Relaxed structures from a DFT study of one Mo atom on free-standing monolayer 1H-TaS2 with O in place of one S of the upper face

They can include metastable forms and reference structures, such as a clean host or a free molecule. Learned potentials proposed many of the starting structures, and made any amorphous part.

A slab (MoOS31Ta16, net moment 2 μB), relaxed in rev-vdW-DF2:
49
Lattice="13.3021 0 0 -6.6511 11.52 0 0 0 17" pbc="T T F"
S 3.102 11.409 6.747
S -1.63 3 6.798
S 0.017 0.039 6.9
S 1.671 2.884 6.933
S 4.957 2.923 6.911
S 8.273 2.947 6.868
S -4.966 8.644 6.941
S -1.665 8.597 6.94
S 1.665 8.603 6.936
S -3.303 11.489 6.909
S -0.08 11.469 6.896
S 0.033 5.753 6.96
S 3.354 5.795 6.997
S 6.616 5.802 6.982
S 9.965 5.756 6.973
S 5.017 8.684 6.96
Ta 11.38 0.943 8.051
Ta 8.193 1.032 8.397
Ta 1.744 0.944 8.476
Ta 4.994 1.006 8.472
Ta 0.006 3.814 8.489
Ta 3.354 3.841 8.526
Ta 6.613 3.825 8.498
Ta 9.965 3.764 8.458
Ta -1.632 6.697 8.521
Ta 1.674 6.735 8.546
Ta 8.292 6.724 8.53
Ta -3.314 9.571 8.494
Ta 0.014 9.551 8.492
Ta 3.301 9.553 8.508
Ta 6.681 9.603 8.512
Ta 4.996 6.784 8.567
O -6.166 11.446 9.704
S 11.71 2.56 9.947
S 9.736 0.048 9.982
S 8.303 2.884 10.032
S 9.99 5.683 10.044
S -0.037 11.511 10.015
S 1.655 2.827 10.057
S 4.981 2.883 10.086
S 0.011 5.687 10.086
S 3.337 5.767 10.101
S 6.647 5.756 10.086
S -1.663 8.616 10.072
S -4.975 8.651 10.088
S 1.666 8.651 10.102
S -3.271 11.502 10.051
S 4.989 8.786 10.241
Mo 5.343 11.193 10.253

A slab (MoOS31Ta16, net moment 2 μB), relaxed in rev-vdW-DF2:
49
Lattice="13.3021 0 0 -6.6511 11.52 0 0 0 17" pbc="T T F"
S -3.101 11.401 6.75
S 1.633 2.998 6.8
S -0.014 0.038 6.903
S 5.032 2.939 6.864
S 8.349 2.922 6.916
S 11.63 2.882 6.93
S -1.658 8.602 6.943
S 1.662 8.593 6.938
S 4.971 8.64 6.942
S 0.08 11.47 6.888
S 3.301 11.482 6.918
S 3.346 5.745 6.966
S -0.024 5.757 6.972
S 6.687 5.798 6.99
S 9.943 5.791 6.998
S 8.287 8.682 6.956
Ta 1.926 0.94 8.051
Ta 5.117 1.022 8.398
Ta 11.561 0.943 8.476
Ta 8.302 1.006 8.473
Ta -0.013 3.808 8.489
Ta 3.346 3.757 8.458
Ta 6.678 3.815 8.501
Ta 9.959 3.838 8.527
Ta -1.685 6.725 8.547
Ta 1.666 6.7 8.524
Ta 5.002 6.722 8.534
Ta -3.3 9.545 8.511
Ta -0.003 9.564 8.492
Ta 3.319 9.556 8.498
Ta 6.626 9.6 8.514
Ta 8.307 6.792 8.571
O 6.161 11.443 9.704
S 1.597 2.558 9.945
S 3.566 0.039 9.986
S 4.999 2.876 10.039
S 0.036 11.512 10.025
S 3.267 11.496 10.045
S 11.65 2.824 10.061
S 8.326 2.881 10.085
S -0.002 5.688 10.077
S 3.318 5.67 10.053
S 6.656 5.751 10.085
S 9.962 5.763 10.105
S -1.656 8.649 10.098
S 1.658 8.613 10.077
S 4.981 8.647 10.091
S -4.983 8.781 10.249
Mo -5.347 11.187 10.25

A slab (MoOS31Ta16, net moment 2 μB), relaxed in rev-vdW-DF2:
49
Lattice="13.3021 0 0 -6.6511 11.52 0 0 0 17" pbc="T T F"
Mo 5 11.028 6.615
S -6.094 11.442 6.705
S 5.004 8.665 6.906
S -4.934 8.56 7.062
S 1.618 8.614 7.093
S 3.456 0.007 7.157
S 6.578 0.003 7.219
S 9.551 0.066 7.153
S 11.62 2.671 7.189
S 1.683 2.885 7.155
S 4.986 2.891 7.188
S 8.268 2.916 7.23
S 0.003 5.706 7.152
S 3.331 5.737 7.155
S 6.643 5.749 7.193
S 9.967 5.677 7.176
S -1.645 8.604 7.156
Ta 6.736 9.649 8.493
Ta 3.303 9.55 8.618
Ta 1.733 0.923 8.657
Ta -0.026 3.771 8.706
Ta -1.674 6.676 8.708
Ta 1.681 6.728 8.689
Ta 8.315 6.73 8.722
Ta 4.968 6.767 8.694
Ta -3.335 9.574 8.684
Ta 0.013 9.581 8.731
Ta 4.994 1.028 8.802
Ta 8.162 1.04 8.835
Ta 3.354 3.832 8.755
Ta 6.585 3.833 8.796
Ta 9.987 3.775 8.764
Ta 11.631 0.839 8.893
O 0.027 0.067 9.491
S 5.055 8.789 10.146
S 0.025 5.73 10.247
S 8.253 8.716 10.213
S 1.628 2.828 10.266
S -1.634 2.862 10.339
S 9.96 5.74 10.287
S 3.338 5.801 10.273
S 6.618 5.835 10.284
S -1.682 8.609 10.261
S 1.684 8.639 10.258
S -3.372 11.489 10.283
S 3.267 11.48 10.288
S 4.949 2.916 10.385
S 8.305 2.935 10.38
S -0.059 11.459 10.364

A slab (MoOS31Ta16, net moment 2 μB), relaxed in rev-vdW-DF2:
49
Lattice="13.3021 0 0 -6.6511 11.52 0 0 0 17" pbc="T T F"
Mo 1.37 0.796 6.525
S 6.101 11.197 6.672
S 9.864 0.025 7.211
S 11.622 2.891 7.201
S 1.698 2.994 7.226
S -0.001 5.779 7.222
S 9.962 5.761 7.23
S 4.953 8.535 7.213
S -1.651 8.628 7.23
S 8.318 8.625 7.201
S -3.21 11.499 7.209
S 6.641 0.039 7.3
S 8.299 2.894 7.292
S 3.352 5.734 7.303
S 6.651 5.747 7.285
S 1.642 8.631 7.272
S 5.009 2.891 7.351
Ta 11.719 0.894 8.653
Ta 6.64 9.699 8.656
Ta -0.029 3.875 8.801
Ta 9.976 3.873 8.818
Ta -1.664 6.705 8.785
Ta 1.665 6.674 8.822
Ta 8.326 6.704 8.816
Ta -3.313 9.582 8.8
Ta -0.043 9.625 8.821
Ta 3.373 9.627 8.759
Ta 4.969 0.973 8.908
Ta 8.301 0.987 8.857
Ta 3.34 3.815 8.914
Ta 6.679 3.865 8.899
Ta 5.006 6.697 8.857
Ta 1.792 1.032 8.974
O 0.053 0.035 9.547
S 10.085 0.033 10.307
S 11.677 2.781 10.296
S 1.697 8.663 10.33
S 5.07 8.722 10.307
S 8.251 8.727 10.299
S 8.366 2.889 10.424
S -3.315 5.778 10.385
S -0.022 5.769 10.375
S 3.327 5.793 10.431
S 6.682 5.807 10.432
S -1.673 8.616 10.366
S 0.024 11.511 10.43
S 1.578 2.933 10.466
S 5.006 2.887 10.473
S -3.322 11.428 10.475

A slab (MoOS31Ta16, net moment 2 μB), relaxed in rev-vdW-DF2:
49
Lattice="13.3021 0 0 -6.6511 11.52 0 0 0 17" pbc="T T F"
Mo -5.033 10.586 6.555
S 12.981 0.184 6.796
S 3.56 0.113 7.083
S 1.678 2.9 7.123
S 8.332 8.381 7.082
S -1.624 8.617 7.136
S 4.979 8.616 7.122
S 9.907 0.041 7.217
S 11.568 2.919 7.217
S -0.013 5.75 7.193
S 3.339 5.752 7.21
S 1.665 8.656 7.193
S 6.7 0.015 7.25
S 5.03 2.914 7.257
S 8.314 2.88 7.267
S 6.642 5.706 7.257
S 9.988 5.71 7.25
Ta 1.584 0.947 8.617
Ta 6.622 9.674 8.616
Ta 11.66 0.948 8.714
Ta 0.007 3.801 8.727
Ta 1.652 6.726 8.743
Ta -3.292 9.58 8.662
Ta 3.362 9.613 8.727
Ta 5.027 0.974 8.812
Ta 3.307 3.812 8.761
Ta -1.669 6.744 8.762
Ta 5.003 6.749 8.761
Ta 8.321 6.68 8.812
Ta -0.024 9.592 8.762
Ta 8.309 0.994 8.85
Ta 6.691 3.817 8.86
Ta 9.945 3.827 8.85
O -6.611 11.497 9.558
S -5.035 8.74 10.226
S -3.435 11.51 10.226
S -1.612 2.822 10.328
S 1.639 2.803 10.274
S -0.001 5.732 10.298
S 3.33 5.757 10.306
S -1.687 8.654 10.309
S 1.686 8.655 10.298
S 5.043 8.699 10.274
S 3.4 11.504 10.328
S 4.947 2.877 10.374
S 8.328 2.872 10.445
S -3.306 5.789 10.379
S 6.633 5.797 10.374
S -0.016 11.488 10.379

A slab (MoOS31Ta16, net moment 2 μB), relaxed in rev-vdW-DF2:
49
Lattice="13.3021 0 0 -6.6511 11.52 0 0 0 17" pbc="T T F"
S 1.677 3.127 6.746
S -3.239 11.426 6.801
S 5.072 2.872 6.871
S -0.031 5.772 6.938
S 3.325 5.849 6.902
S 6.707 5.757 6.909
S -4.981 8.627 6.94
S 4.958 8.63 6.91
S -6.617 11.485 6.905
S 3.317 11.495 6.944
S 6.663 0.009 6.974
S -1.633 2.829 6.962
S 8.369 2.889 6.977
S 9.995 5.712 7
S -1.683 8.603 6.955
S 1.625 8.667 6.95
Ta 1.789 1.197 8.059
Ta 3.452 3.896 8.398
Ta 11.63 0.929 8.511
Ta 4.931 0.992 8.464
Ta 8.332 0.987 8.531
Ta -0.02 3.884 8.508
Ta 6.658 3.871 8.5
Ta -1.657 6.699 8.547
Ta 1.621 6.723 8.492
Ta 5.04 6.685 8.474
Ta 8.298 6.684 8.526
Ta 6.607 9.532 8.478
Ta -3.331 9.61 8.497
Ta -0.058 9.592 8.522
Ta 3.314 9.596 8.495
Ta 10.03 3.787 8.567
O 6.345 11.129 9.706
S 6.592 0.024 10.049
S 3.014 0.093 9.955
S 5.001 2.88 10.035
S 1.825 3.058 9.988
S 3.339 5.791 10.012
S 8.316 2.884 10.094
S 0.012 5.749 10.102
S 9.98 5.737 10.099
S 6.66 5.756 10.091
S 4.951 8.594 10.054
S -1.727 8.654 10.098
S 1.64 8.656 10.062
S 8.278 8.664 10.057
S 3.329 11.497 10.085
S -1.532 2.804 10.24
Mo 0.37 1.288 10.254

A slab (MoOS31Ta16, net moment 2 μB), relaxed in rev-vdW-DF2:
49
Lattice="13.3021 0 0 -6.6511 11.52 0 0 0 17" pbc="T T F"
S -3.342 10.689 6.143
S 8.051 8.568 7.243
S 13.215 0.083 7.284
S -1.495 8.573 7.275
S 1.689 2.854 7.399
S 11.548 2.91 7.448
S -0.013 5.726 7.431
S 9.908 5.737 7.369
S 4.897 8.643 7.442
S 9.9 0.04 7.54
Ta 3.332 0.998 7.464
S 8.248 2.898 7.509
S 3.3 5.692 7.503
S 6.557 5.737 7.492
S 1.642 8.634 7.464
S 6.542 0.052 7.635
S 4.928 2.853 7.585
Ta -3.384 9.504 8.477
Ta -1.754 6.709 8.902
Ta 8.285 6.752 8.934
Ta 6.583 9.743 8.897
Ta 11.647 1.002 9.033
Ta -0.046 3.796 8.993
Ta 9.914 3.882 9.026
Ta 1.643 6.688 9.022
Ta -0.004 9.587 9.017
Ta 8.276 1.046 9.136
Mo 1.246 1.142 9.085
Ta 3.225 3.855 9.142
Ta 6.658 3.87 9.123
Ta 4.909 6.742 9.055
Ta 3.287 9.582 9.05
Ta 5.269 1.211 9.497
S 3.236 0.003 9.79
O 6.462 11.458 10.006
S -4.983 8.797 10.327
S -1.836 8.725 10.357
S -0.099 5.782 10.513
S -3.365 5.851 10.539
S 10.006 0.016 10.609
S 11.574 2.922 10.587
S 3.263 5.787 10.646
S 6.649 5.875 10.585
S 1.612 8.622 10.593
S 5.014 8.725 10.563
S 1.515 2.889 10.683
S 8.331 2.966 10.684
S 0.113 11.404 10.786
S 4.945 3.093 10.857

A slab (MoOS31Ta16, net moment 2 μB), relaxed in rev-vdW-DF2:
49
Lattice="13.3021 0 0 -6.6511 11.52 0 0 0 17" pbc="T T F"
S 0.701 0.414 6.213
S 1.636 3.079 7.33
S -3.168 11.399 7.331
Mo 5.712 10.984 7.391
S 5.016 2.898 7.457
S -0.02 5.806 7.535
S 3.34 5.802 7.521
S -1.635 8.607 7.527
S 1.689 8.657 7.537
S 4.973 8.683 7.502
S 0.044 11.513 7.526
S 3.348 11.486 7.504
S 11.606 2.83 7.606
S 8.318 2.879 7.578
S 9.942 5.739 7.633
S 6.651 5.772 7.584
S 8.246 8.644 7.604
Ta 1.697 0.981 8.541
Ta 4.99 0.981 9.005
Ta 3.343 3.828 9.002
Ta -0.02 3.857 9.038
Ta -3.317 9.565 9.041
Ta 8.286 0.981 9.14
Ta 6.607 3.816 9.118
Ta -1.667 6.73 9.141
Ta 4.979 6.694 9.138
Ta 1.674 6.754 9.099
Ta 0.028 9.592 9.102
Ta 9.931 3.797 9.195
Ta 8.264 6.711 9.195
Ta 3.296 9.578 9.152
O 0.044 0.026 9.292
Ta 11.435 0.978 9.301
Ta 6.564 9.421 9.303
S 3.142 0.051 10.402
S 1.618 2.698 10.402
S 6.571 0.009 10.638
S 4.911 2.84 10.622
S 3.291 5.686 10.638
S -1.589 2.92 10.74
S 8.248 2.862 10.724
S 0.011 5.736 10.651
S 6.602 5.721 10.717
S 9.964 5.751 10.721
S 1.642 8.629 10.701
S -4.92 8.693 10.744
S -1.679 8.668 10.661
S 4.914 8.589 10.787
S 3.242 11.479 10.784

A slab (MoOS31Ta16, net moment 2 μB), relaxed in rev-vdW-DF2:
49
Lattice="13.3021 0 0 -6.6511 11.52 0 0 0 17" pbc="T T F"
Mo -4.999 11.06 6.627
S 6.088 11.445 6.713
S -5.005 8.681 6.883
S 4.933 8.563 7.049
S 3.766 0.057 7.141
S 11.619 2.887 7.142
S -0.005 5.703 7.144
S 9.963 5.736 7.141
S -1.617 8.616 7.083
S 1.636 8.601 7.144
S 6.72 0.007 7.2
S 1.678 2.645 7.19
S 5.024 2.915 7.22
S 8.313 2.889 7.174
S 3.335 5.672 7.163
S 6.654 5.748 7.183
S 3.187 11.519 7.151
Ta 6.568 9.643 8.481
Ta 11.555 0.928 8.647
Ta -3.311 9.546 8.604
Ta 0.023 3.772 8.696
Ta 9.944 3.82 8.738
Ta -1.695 6.727 8.675
Ta 1.682 6.677 8.697
Ta 4.981 6.738 8.71
Ta 8.33 6.776 8.676
Ta -0.008 9.587 8.72
Ta 3.329 9.565 8.676
Ta 5.152 1.042 8.829
Ta 8.298 1.028 8.792
Ta 3.305 3.774 8.757
Ta 6.708 3.829 8.785
Ta 1.653 0.838 8.918
O 13.257 0.068 9.496
S -5.057 8.789 10.138
S -0.028 5.733 10.23
S -1.684 8.64 10.242
S 5.044 8.722 10.205
S -1.629 2.834 10.257
S 1.63 2.871 10.342
S 3.343 5.739 10.278
S -3.348 5.8 10.255
S 6.683 5.836 10.267
S 1.672 8.605 10.253
S -3.26 11.479 10.277
S 3.363 11.485 10.272
S 4.992 2.939 10.373
S 8.354 2.916 10.373
S 0.057 11.458 10.362

A slab (MoOS31Ta16, net moment 2 μB), relaxed in rev-vdW-DF2:
49
Lattice="13.3021 0 0 -6.6511 11.52 0 0 0 17" pbc="T T F"
S 6.387 11.375 6.726
S -3.02 11.387 6.826
S 1.691 3.185 6.876
S 6.69 0.017 7.018
S 9.934 0.013 6.982
S 5.021 2.891 7.024
S 8.318 2.896 7.036
S 11.614 2.879 6.999
S -0.019 5.782 7.003
S 3.345 5.797 7.024
S 6.67 5.765 7.007
S 9.951 5.761 7.011
S -1.655 8.614 7.015
S 1.646 8.637 7.013
S 4.963 8.603 6.998
S 8.306 8.633 6.994
Mo 1.671 0.939 7.234
Ta 11.626 0.924 8.513
Ta 3.323 9.618 8.549
Ta 6.633 9.613 8.511
Ta 5.03 0.958 8.58
Ta 8.33 0.998 8.592
Ta -0.045 3.863 8.558
Ta 3.385 3.873 8.58
Ta 6.682 3.893 8.611
Ta 9.963 3.872 8.6
Ta -1.703 6.688 8.575
Ta 1.657 6.705 8.574
Ta 5.042 6.697 8.587
Ta 8.305 6.698 8.598
Ta -3.327 9.596 8.554
Ta -0.008 9.621 8.574
Ta 1.443 0.812 9.665
O 6.401 11.379 9.672
S 6.675 0.008 10.15
S 10.012 0.002 10.123
S 11.675 2.809 10.13
S -0.017 5.764 10.133
S 3.334 5.792 10.14
S -1.673 8.626 10.118
S 1.662 8.647 10.118
S -5.028 8.722 10.13
S 4.994 8.67 10.102
S 4.993 2.875 10.156
S 8.328 2.883 10.17
S 1.662 3.08 10.23
S -3.331 5.775 10.177
S 6.662 5.784 10.192
S -3.134 11.416 10.274

A slab (MoOS31Ta16), relaxed in rev-vdW-DF2:
49
Lattice="13.3021 0 0 -6.6511 11.52 0 0 0 17" pbc="T T F"
S -0.003 0.039 6.394
S -4.957 8.594 6.545
S 3.338 0.018 6.566
S 6.64 0.027 6.626
S 9.959 0.023 6.575
S 1.688 2.886 6.583
S 4.993 2.882 6.632
S 8.296 2.884 6.646
S 11.615 2.888 6.588
S 3.34 5.747 6.618
S 9.96 5.749 6.619
S -0.003 5.773 6.627
S 6.649 5.755 6.618
S -1.648 8.648 6.599
S 1.645 8.641 6.6
S 4.949 8.596 6.556
Ta 6.654 9.651 7.939
Ta 1.632 0.92 8.074
Ta 11.676 0.92 8.08
Ta 0.01 3.806 8.144
Ta -3.335 9.628 8.116
Ta 3.322 9.633 8.123
Ta 4.977 0.972 8.196
Ta 8.306 0.954 8.199
Ta 3.332 3.825 8.192
Ta 6.633 3.832 8.217
Ta 9.972 3.819 8.191
Ta -1.701 6.737 8.173
Ta 1.707 6.73 8.175
Ta 5.009 6.71 8.182
Ta 8.293 6.716 8.179
Ta 0.008 9.626 8.174
O 6.649 11.499 9.153
S 1.634 2.809 9.705
S 11.666 2.813 9.703
S -0.005 5.75 9.706
S 9.967 5.756 9.748
S -5.017 8.698 9.722
S -1.679 8.663 9.717
S 1.673 8.658 9.723
S 5.024 8.712 9.721
S -3.414 11.508 9.72
S 3.406 11.515 9.718
S 6.637 0.008 9.76
S 4.973 2.868 9.775
S 8.315 2.871 9.763
S 3.33 5.755 9.754
S 6.652 5.779 9.766
Mo 6.663 10.143 10.606
